Relaxed structures: Cu11Ga3

In Cu11Ga3, one Ga atom in 6 (site 1 of 2) was replaced by Si, Cd or In. All runs used one cell of 28 atoms, in which the atoms and the lattice relaxed.

Cu11Ga3 (Pm), relaxed in r2SCAN+D3(BJ):
{"group": "Pm", "cell": {"a": 4.414, "b": 4.169, "c": 9.197, "beta": 103.65}, "sites": [["Cu", "1a", 0.0004, 0, 0.0003], ["Cu", "1a", 0.2917, 0, 0.5722], ["Cu", "1a", 0.4284, 0, 0.8575], ["Cu", "1a", 0.5708, 0, 0.143], ["Cu", "1a", 0.7199, 0, 0.4283], ["Cu", "1b", 0.0964, 0.5, 0.8567], ["Cu", "1b", 0.2395, 0.5, 0.1428], ["Cu", "1b", 0.3844, 0.5, 0.4288], ["Cu", "1b", 0.5229, 0.5, 0.7121], ["Cu", "1b", 0.8105, 0.5, 0.2874], ["Cu", "1b", 0.9555, 0.5, 0.5706], ["Ga", "1a", 0.1499, 0, 0.2893], ["Ga", "1a", 0.8605, 0, 0.7111], ["Ga", "1b", 0.6639, 0.5, 0.9999]]}

Cu11Ga3 (Pm), relaxed in HSEsol:
{"group": "Pm", "cell": {"a": 4.435, "b": 4.207, "c": 9.257, "beta": 103.57}, "sites": [["Cu", "1a", 0.293, 0, 0.5724], ["Cu", "1a", 0.4287, 0, 0.8574], ["Cu", "1a", 0.5714, 0, 0.1435], ["Cu", "1a", 0.721, 0, 0.4284], ["Cu", "1a", 0.9995, 0, 0.0005], ["Cu", "1b", 0.0955, 0.5, 0.8568], ["Cu", "1b", 0.2386, 0.5, 0.1423], ["Cu", "1b", 0.3827, 0.5, 0.4282], ["Cu", "1b", 0.5237, 0.5, 0.7127], ["Cu", "1b", 0.8109, 0.5, 0.2865], ["Cu", "1b", 0.9544, 0.5, 0.5709], ["Ga", "1a", 0.1517, 0, 0.2902], ["Ga", "1a", 0.8614, 0, 0.7105], ["Ga", "1b", 0.6621, 0.5, 0.9998]]}

Cu11Ga3 (Pm), relaxed in HSE06:
{"group": "Pm", "cell": {"a": 4.496, "b": 4.261, "c": 9.386, "beta": 103.58}, "sites": [["Cu", "1a", 0.2931, 0, 0.5723], ["Cu", "1a", 0.4285, 0, 0.8573], ["Cu", "1a", 0.5712, 0, 0.1435], ["Cu", "1a", 0.7212, 0, 0.4284], ["Cu", "1a", 0.999, 0, 0.0005], ["Cu", "1b", 0.0955, 0.5, 0.8569], ["Cu", "1b", 0.2387, 0.5, 0.1423], ["Cu", "1b", 0.3825, 0.5, 0.4281], ["Cu", "1b", 0.5241, 0.5, 0.7128], ["Cu", "1b", 0.8112, 0.5, 0.2864], ["Cu", "1b", 0.9543, 0.5, 0.5711], ["Ga", "1a", 0.1519, 0, 0.2903], ["Ga", "1a", 0.8614, 0, 0.7104], ["Ga", "1b", 0.6619, 0.5, 0.9998]]}

Si substituting for Ga (site 1 of 2) in Cu11Ga3 (Pm), 1 in 6, relaxed in r2SCAN:
28
Lattice="-4.1793 -0.0047 4.447 -4.1793 0.0047 -4.447 0 -8.9999 -2.214" pbc="T T T"
Cu -4.146 -8.994 -6.622
Cu -4.179 -5.151 -4.485
Ga -4.188 -2.602 -4.477
Cu -4.157 -7.73 -4.427
Cu -2.09 -7.734 -2.978
Cu -6.269 -5.138 -2.966
Cu -2.09 -5.132 -2.979
Cu -6.269 -7.724 -2.949
Cu -4.175 -3.841 -2.263
Cu -4.212 -8.999 -2.175
Ga -4.171 -6.39 -2.25
Cu -4.158 -1.264 -2.211
Cu -2.09 -3.867 -0.753
Cu -2.09 -1.267 -0.763
Cu -6.269 -6.447 -0.736
Cu -2.09 -6.429 -0.734
Cu -6.269 -3.862 -0.748
Cu -6.269 -1.275 -0.735
Cu -4.201 -7.734 0.02
Cu -4.18 -5.156 -0.038
Ga -4.171 -2.607 -0.03
Cu -6.269 -2.555 1.481
Cu -2.09 -2.581 1.488
Si -6.269 -0.002 1.495
Ga -2.09 -0.005 1.491
Ga -4.187 -6.395 2.197
Cu -4.183 -3.846 2.184
Cu -4.201 -1.268 2.235

Si substituting for Ga (site 1 of 2) in Cu11Ga3 (Pm), 1 in 6, relaxed in PBEsol:
28
Lattice="-4.1631 -0.0033 4.435 -4.1631 0.0033 -4.435 0 -8.9651 -2.2108" pbc="T T T"
Cu -4.163 -5.133 -4.47
Ga -4.171 -2.591 -4.462
Cu -4.142 -7.701 -4.418
Cu -4.133 0.004 -4.402
Cu -2.082 -7.702 -2.974
Cu -6.245 -5.118 -2.961
Cu -2.082 -5.112 -2.973
Cu -6.245 -7.693 -2.947
Cu -4.16 -3.828 -2.254
Ga -4.155 -6.369 -2.242
Cu -4.143 -1.26 -2.206
Cu -2.082 -3.851 -0.753
Cu -2.082 -1.264 -0.764
Cu -6.245 -6.416 -0.734
Cu -2.082 -6.4 -0.732
Cu -6.245 -3.847 -0.748
Cu -6.245 -1.271 -0.737
Cu -4.184 -7.705 0.017
Cu -4.163 -5.136 -0.035
Ga -4.156 -2.594 -0.027
Cu -4.194 0.001 0.033
Cu -2.082 -2.573 1.485
Cu -6.245 -2.549 1.479
Si -6.245 -0.002 1.485
Ga -2.082 -0.004 1.482
Ga -4.171 -6.372 2.193
Cu -4.166 -3.831 2.181
Cu -4.183 -1.263 2.229

Si substituting for Ga (site 1 of 2) in Cu11Ga3 (Pm), 1 in 6, relaxed in r2SCAN+D3(BJ):
28
Lattice="-4.1486 -0.0049 4.4108 -4.1486 0.0049 -4.4108 0 -8.9329 -2.1954" pbc="T T T"
Cu -4.118 -8.927 -6.571
Cu -4.127 -7.671 -4.392
Cu -4.148 -5.112 -4.447
Ga -4.157 -2.58 -4.44
Cu -2.074 -7.675 -2.952
Cu -2.074 -5.094 -2.954
Cu -6.223 -7.666 -2.924
Cu -6.223 -5.1 -2.941
Cu -4.179 -8.932 -2.16
Ga -4.141 -6.344 -2.231
Cu -4.145 -3.813 -2.243
Cu -4.128 -1.255 -2.195
Cu -2.074 -1.258 -0.756
Cu -6.223 -6.397 -0.729
Cu -2.074 -6.382 -0.726
Cu -6.223 -3.833 -0.74
Cu -2.074 -3.838 -0.746
Cu -6.223 -1.266 -0.728
Cu -4.17 -7.676 0.018
Cu -4.149 -5.117 -0.036
Ga -4.14 -2.585 -0.029
Cu -2.074 -2.562 1.477
Cu -6.223 -2.538 1.471
Si -6.223 -0.002 1.482
Ga -2.074 -0.005 1.478
Ga -4.157 -6.349 2.18
Cu -4.152 -3.818 2.167
Cu -4.169 -1.26 2.215

Si substituting for Ga (site 1 of 2) in Cu11Ga3 (Pm), 1 in 6, relaxed in HSEsol:
28
Lattice="-4.1833 -0.0056 4.4317 -4.1833 0.0056 -4.4317 0 -9.0012 -2.2046" pbc="T T T"
Cu -4.151 -8.994 -6.593
Cu -4.184 -5.151 -4.476
Ga -4.193 -2.606 -4.469
Cu -4.16 -7.727 -4.411
Cu -2.092 -7.736 -2.961
Cu -2.092 -5.136 -2.96
Cu -6.275 -7.728 -2.935
Cu -6.275 -5.142 -2.945
Cu -4.178 -3.841 -2.262
Cu -4.216 -8.999 -2.161
Ga -4.177 -6.386 -2.247
Cu -4.161 -1.265 -2.206
Cu -2.092 -1.268 -0.756
Cu -6.275 -6.455 -0.732
Cu -2.092 -6.441 -0.732
Cu -6.275 -3.858 -0.736
Cu -2.092 -3.867 -0.742
Cu -6.275 -1.272 -0.73
Cu -4.206 -7.733 0.02
Cu -4.183 -5.156 -0.044
Ga -4.174 -2.612 -0.037
Cu -2.092 -2.574 1.482
Cu -6.275 -2.549 1.476
Si -6.275 -0.002 1.495
Ga -2.092 -0.008 1.492
Ga -4.19 -6.391 2.184
Cu -4.188 -3.847 2.17
Cu -4.206 -1.27 2.226

Si substituting for Ga (site 1 of 2) in Cu11Ga3 (Pm), 1 in 6, relaxed in HSE06:
28
Lattice="-4.2397 -0.0025 4.4887 -4.2397 0.0025 -4.4887 0 -9.1266 -2.2393" pbc="T T T"
Cu -4.215 -7.839 -4.473
Cu -4.24 -5.226 -4.54
Ga -4.25 -2.648 -4.53
Cu -4.203 0.003 -4.44
Cu -6.36 -7.837 -2.976
Cu -2.12 -7.846 -3.004
Cu -6.36 -5.215 -2.984
Cu -2.12 -5.209 -3.001
Ga -4.233 -6.475 -2.283
Cu -4.234 -3.896 -2.297
Cu -4.216 -1.284 -2.234
Cu -2.12 -3.918 -0.753
Cu -2.12 -1.283 -0.767
Si -6.36 -9.126 -0.722
Cu -6.36 -6.548 -0.748
Cu -2.12 -6.532 -0.747
Cu -6.36 -3.909 -0.747
Cu -6.36 -1.288 -0.738
Cu -4.239 -5.229 -0.051
Cu -4.265 -7.841 0.016
Ga -4.229 -2.651 -0.042
Cu -4.276 0.001 0.049
Cu -6.36 -2.576 1.491
Cu -2.12 -2.604 1.498
Ga -2.12 -0.006 1.515
Ga -4.246 -6.477 2.205
Cu -4.246 -3.899 2.192
Cu -4.264 -1.286 2.254

Cd substituting for Ga (site 1 of 2) in Cu11Ga3 (Pm), 1 in 6, relaxed in r2SCAN:
28
Lattice="-4.2253 0.0064 4.4595 -4.2253 -0.0064 -4.4595 0 -9.0815 -2.2428" pbc="T T T"
Cu -4.275 -7.752 -4.48
Cu -4.224 -5.189 -4.474
Ga -4.212 -2.634 -4.474
Cu -6.338 -7.75 -3.027
Cu -6.338 -5.182 -2.994
Cu -2.113 -5.181 -2.982
Cu -2.113 -7.729 -2.945
Ga -4.236 -6.464 -2.251
Cu -4.229 -3.908 -2.24
Cu -4.275 -1.345 -2.242
Cu -2.113 -6.424 -0.751
Cu -6.338 -3.891 -0.76
Cu -2.113 -3.893 -0.753
Cu -6.338 -1.322 -0.787
Cd -6.338 -9.076 -0.743
Ga -2.113 -9.074 -0.746
Cu -6.338 -6.405 -0.741
Cu -2.113 -1.347 -0.705
Cu -4.169 -0.005 -0.076
Cu -4.175 -7.746 -0.021
Cu -4.226 -5.182 -0.014
Ga -4.239 -2.628 -0.014
Cu -6.338 -2.665 1.492
Cu -2.113 -2.641 1.485
Ga -4.214 -6.458 2.209
Cu -4.221 -3.902 2.219
Cu -4.176 -1.338 2.217
Cu -4.281 0.001 4.384

Cd substituting for Ga (site 1 of 2) in Cu11Ga3 (Pm), 1 in 6, relaxed in PBEsol:
28
Lattice="-4.2076 0.0048 4.4459 -4.2076 -0.0048 -4.4459 0 -9.0407 -2.2327" pbc="T T T"
Cu -4.254 -7.72 -4.462
Cu -4.207 -5.165 -4.456
Ga -4.196 -2.619 -4.457
Cu -6.311 -7.717 -3.016
Cu -6.311 -5.157 -2.985
Cu -2.104 -5.157 -2.972
Cu -2.104 -7.697 -2.939
Ga -4.218 -6.435 -2.239
Cu -4.212 -3.887 -2.231
Cu -4.254 -1.333 -2.233
Cu -6.311 -3.877 -0.758
Cu -2.104 -3.878 -0.752
Cu -6.311 -1.316 -0.785
Cd -6.311 -9.037 -0.744
Ga -2.104 -9.034 -0.746
Cu -6.311 -6.379 -0.736
Cu -2.104 -6.399 -0.745
Cu -2.104 -1.338 -0.709
Cu -4.156 -0.004 -0.073
Cu -4.162 -7.715 -0.016
Cu -4.208 -5.16 -0.01
Ga -4.219 -2.614 -0.012
Cu -6.311 -2.653 1.49
Cu -2.104 -2.629 1.482
Ga -4.197 -6.43 2.206
Cu -4.203 -3.883 2.215
Cu -4.162 -1.329 2.212
Cu -4.259 0.001 4.373

Cd substituting for Ga (site 1 of 2) in Cu11Ga3 (Pm), 1 in 6, relaxed in r2SCAN+D3(BJ):
28
Lattice="-4.194 0.0068 4.4248 -4.194 -0.0068 -4.4248 0 -9.0105 -2.2262" pbc="T T T"
Cu -4.243 -7.694 -4.447
Cu -4.193 -5.149 -4.439
Ga -4.181 -2.613 -4.439
Cu -6.291 -7.69 -3.003
Cu -6.291 -5.141 -2.971
Cu -2.097 -5.14 -2.959
Cu -2.097 -7.67 -2.924
Ga -4.205 -6.415 -2.234
Cu -4.198 -3.877 -2.223
Cu -4.242 -1.333 -2.226
Cu -6.291 -3.861 -0.754
Cu -6.291 -1.311 -0.779
Cd -6.291 -9.005 -0.739
Ga -2.097 -9.003 -0.743
Cu -6.291 -6.357 -0.736
Cu -2.097 -6.375 -0.746
Cu -2.097 -3.863 -0.748
Cu -2.097 -1.335 -0.701
Cu -4.14 -0.005 -0.074
Cu -4.145 -7.687 -0.022
Cu -4.195 -5.142 -0.014
Ga -4.207 -2.606 -0.014
Cu -6.291 -2.642 1.48
Cu -2.097 -2.619 1.473
Ga -4.183 -6.408 2.191
Cu -4.19 -3.871 2.202
Cu -4.146 -1.326 2.199
Cu -4.248 0.001 4.351

Cd substituting for Ga (site 1 of 2) in Cu11Ga3 (Pm), 1 in 6, relaxed in HSEsol:
28
Lattice="-4.2309 0.0088 4.4442 -4.2309 -0.0088 -4.4442 0 -9.0794 -2.2399" pbc="T T T"
Cu -4.28 -7.753 -4.476
Cu -4.229 -5.191 -4.468
Ga -4.218 -2.643 -4.468
Cu -6.346 -7.746 -3.013
Cu -6.346 -5.183 -2.98
Cu -2.115 -5.181 -2.969
Cu -2.115 -7.731 -2.93
Ga -4.24 -6.46 -2.255
Cu -4.235 -3.91 -2.241
Cu -4.279 -1.349 -2.241
Cu -2.115 -6.426 -0.753
Cu -6.346 -3.886 -0.753
Cu -6.346 -1.318 -0.777
Cd -6.346 -9.072 -0.734
Ga -2.115 -9.069 -0.735
Cu -6.346 -6.412 -0.745
Cu -2.115 -3.885 -0.747
Cu -2.115 -1.34 -0.693
Cu -4.178 -0.007 -0.072
Cu -4.182 -7.744 -0.031
Cu -4.232 -5.182 -0.024
Ga -4.244 -2.634 -0.023
Cu -6.346 -2.652 1.482
Cu -2.115 -2.631 1.479
Ga -4.222 -6.451 2.189
Cu -4.227 -3.901 2.203
Cu -4.183 -1.34 2.203
Cu -4.284 0.001 4.373

Cd substituting for Ga (site 1 of 2) in Cu11Ga3 (Pm), 1 in 6, relaxed in HSE06:
28
Lattice="-4.2884 0.0081 4.503 -4.2884 -0.0081 -4.503 0 -9.2101 -2.2679" pbc="T T T"
Cu -4.339 -7.862 -4.535
Cu -4.287 -5.264 -4.528
Ga -4.275 -2.681 -4.528
Cu -6.433 -7.857 -3.051
Cu -2.144 -7.842 -2.963
Cu -6.433 -5.259 -3.017
Cu -2.144 -5.258 -3.004
Ga -4.298 -6.552 -2.286
Cu -4.292 -3.967 -2.272
Cu -4.338 -1.37 -2.272
Cu -6.433 -6.504 -0.754
Cu -2.144 -6.518 -0.762
Cu -6.433 -3.941 -0.76
Cu -2.144 -3.939 -0.753
Cu -6.433 -1.338 -0.787
Cd -6.433 -9.203 -0.739
Ga -2.144 -9.2 -0.739
Cu -2.144 -1.36 -0.699
Cu -4.234 -0.007 -0.075
Cu -4.237 -7.854 -0.032
Cu -4.29 -5.256 -0.025
Ga -4.302 -2.673 -0.025
Cu -6.433 -2.692 1.501
Cu -2.144 -2.67 1.499
Ga -4.279 -6.544 2.217
Cu -4.285 -3.959 2.231
Cu -4.239 -1.362 2.231
Cu -4.343 0.001 4.428

In substituting for Ga (site 1 of 2) in Cu11Ga3 (Pm), 1 in 6, relaxed in r2SCAN:
28
Lattice="-4.2256 -0.0071 4.4545 -4.2256 0.0071 -4.4545 0 -9.1205 -2.213" pbc="T T T"
Cu -4.278 -7.768 -4.457
Cu -4.224 -5.196 -4.464
Ga -4.216 -2.639 -4.472
Cu -6.338 -7.789 -2.995
Cu -6.338 -5.207 -2.966
Cu -2.113 -5.197 -2.956
Cu -2.113 -7.752 -2.905
Cu -4.171 -9.118 -2.29
Ga -4.235 -6.472 -2.239
Cu -4.231 -3.915 -2.238
Cu -4.28 -1.343 -2.242
Cu -6.338 -1.335 -0.78
Cu -2.113 -6.462 -0.723
Cu -6.338 -6.438 -0.715
Cu -6.338 -3.913 -0.74
Cu -2.113 -3.926 -0.733
Cu -2.113 -1.367 -0.688
Cu -4.173 -7.775 -0.003
Cu -4.227 -5.203 -0.009
Ga -4.235 -2.646 -0.017
Cu -6.338 -2.69 1.51
Cu -2.113 -2.667 1.495
In -6.338 -0.004 1.514
Ga -2.113 -0.002 1.498
Cu -4.281 -9.125 2.165
Ga -4.216 -6.479 2.215
Cu -4.22 -3.922 2.216
Cu -4.172 -1.35 2.213

In substituting for Ga (site 1 of 2) in Cu11Ga3 (Pm), 1 in 6, relaxed in PBEsol:
28
Lattice="-4.2091 -0.0084 4.4464 -4.2091 0.0084 -4.4464 0 -9.0673 -2.2062" pbc="T T T"
Ga -4.2 -2.62 -4.457
Cu -4.258 -7.726 -4.44
Cu -4.208 -5.166 -4.45
Cu -6.314 -7.745 -2.992
Cu -6.314 -5.175 -2.964
Cu -2.105 -5.166 -2.954
Cu -2.105 -7.709 -2.906
Cu -4.156 -9.064 -2.277
Ga -4.218 -6.436 -2.228
Cu -4.215 -3.89 -2.228
Cu -4.26 -1.33 -2.231
Cu -6.314 -1.327 -0.783
Cu -6.314 -6.401 -0.714
Cu -2.105 -6.426 -0.722
Cu -6.314 -3.891 -0.743
Cu -2.105 -3.904 -0.736
Cu -2.105 -1.356 -0.695
Cu -4.16 -7.734 0.006
Cu -4.21 -5.174 -0.003
Ga -4.218 -2.628 -0.011
Cu -6.314 -2.675 1.505
Cu -2.105 -2.651 1.489
In -6.314 -0.005 1.501
Ga -2.105 -0.003 1.487
Cu -4.262 -9.073 2.169
Ga -4.2 -6.444 2.219
Cu -4.203 -3.898 2.218
Cu -4.158 -1.339 2.215

In substituting for Ga (site 1 of 2) in Cu11Ga3 (Pm), 1 in 6, relaxed in r2SCAN+D3(BJ):
28
Lattice="-4.1955 -0.0071 4.4179 -4.1955 0.0071 -4.4179 0 -9.0508 -2.1946" pbc="T T T"
Cu -4.247 -7.71 -4.422
Cu -4.194 -5.156 -4.427
Ga -4.186 -2.618 -4.436
Cu -6.293 -7.73 -2.968
Cu -2.098 -7.694 -2.88
Cu -6.293 -5.166 -2.941
Cu -2.098 -5.157 -2.932
Cu -4.142 -9.048 -2.27
Ga -4.205 -6.424 -2.222
Cu -4.201 -3.885 -2.22
Cu -4.248 -1.332 -2.225
Cu -6.293 -1.325 -0.772
Cu -6.293 -6.391 -0.708
Cu -2.098 -6.413 -0.717
Cu -6.293 -3.884 -0.734
Cu -2.098 -3.896 -0.727
Cu -2.098 -1.355 -0.682
Cu -4.144 -7.717 -0.004
Cu -4.197 -5.163 -0.009
Ga -4.205 -2.625 -0.018
Cu -6.293 -2.667 1.498
Cu -2.098 -2.646 1.483
In -6.293 -0.004 1.502
Ga -2.098 -0.002 1.486
Cu -4.249 -9.055 2.148
Ga -4.186 -6.431 2.196
Cu -4.19 -3.892 2.198
Cu -4.143 -1.339 2.193

In substituting for Ga (site 1 of 2) in Cu11Ga3 (Pm), 1 in 6, relaxed in HSEsol:
28
Lattice="-4.2301 -0.0097 4.4267 -4.2301 0.0097 -4.4267 0 -9.1387 -2.1938" pbc="T T T"
Ga -4.222 -2.649 -4.457
Cu -4.281 -7.78 -4.439
Cu -4.228 -5.203 -4.446
Cu -6.345 -7.809 -2.955
Cu -2.115 -7.773 -2.865
Cu -6.345 -5.223 -2.931
Cu -2.115 -5.209 -2.922
Cu -4.181 -9.134 -2.272
Ga -4.237 -6.474 -2.238
Cu -4.236 -3.921 -2.236
Cu -4.284 -1.345 -2.241
Cu -6.345 -1.337 -0.759
Cu -6.345 -6.467 -0.701
Cu -2.115 -6.483 -0.707
Cu -6.345 -3.921 -0.72
Cu -2.115 -3.931 -0.714
Cu -2.115 -1.365 -0.666
Cu -4.179 -7.79 -0.013
Cu -4.232 -5.212 -0.02
Ga -4.238 -2.659 -0.031
Cu -6.345 -2.685 1.506
Cu -2.115 -2.668 1.494
In -6.345 -0.007 1.524
Ga -2.115 -0.003 1.507
Cu -4.279 -9.143 2.155
Ga -4.224 -6.484 2.189
Cu -4.224 -3.93 2.191
Cu -4.177 -1.354 2.185

In substituting for Ga (site 1 of 2) in Cu11Ga3 (Pm), 1 in 6, relaxed in HSE06:
28
Lattice="-4.2871 -0.0119 4.4817 -4.2871 0.0119 -4.4817 0 -9.2738 -2.2169" pbc="T T T"
Cu -4.339 -7.892 -4.494
Cu -4.284 -5.277 -4.502
Ga -4.278 -2.687 -4.514
Cu -6.431 -7.925 -2.986
Cu -6.431 -5.301 -2.962
Cu -2.144 -5.287 -2.953
Cu -2.144 -7.887 -2.893
Cu -4.237 -9.267 -2.297
Ga -4.294 -6.566 -2.266
Cu -4.293 -3.978 -2.264
Cu -4.342 -1.364 -2.271
Cu -6.431 -1.358 -0.766
Cu -6.431 -6.564 -0.707
Cu -2.144 -6.579 -0.712
Cu -6.431 -3.98 -0.725
Cu -2.144 -3.989 -0.718
Cu -2.144 -1.386 -0.67
Cu -4.235 -7.903 -0.012
Cu -4.29 -5.289 -0.02
Ga -4.296 -2.699 -0.032
Cu -6.431 -2.726 1.527
Cu -2.144 -2.71 1.514
In -6.431 -0.009 1.547
Ga -2.144 -0.004 1.53
Cu -4.337 -9.279 2.184
Ga -4.281 -6.578 2.216
Cu -4.281 -3.989 2.218
Cu -4.232 -1.376 2.21
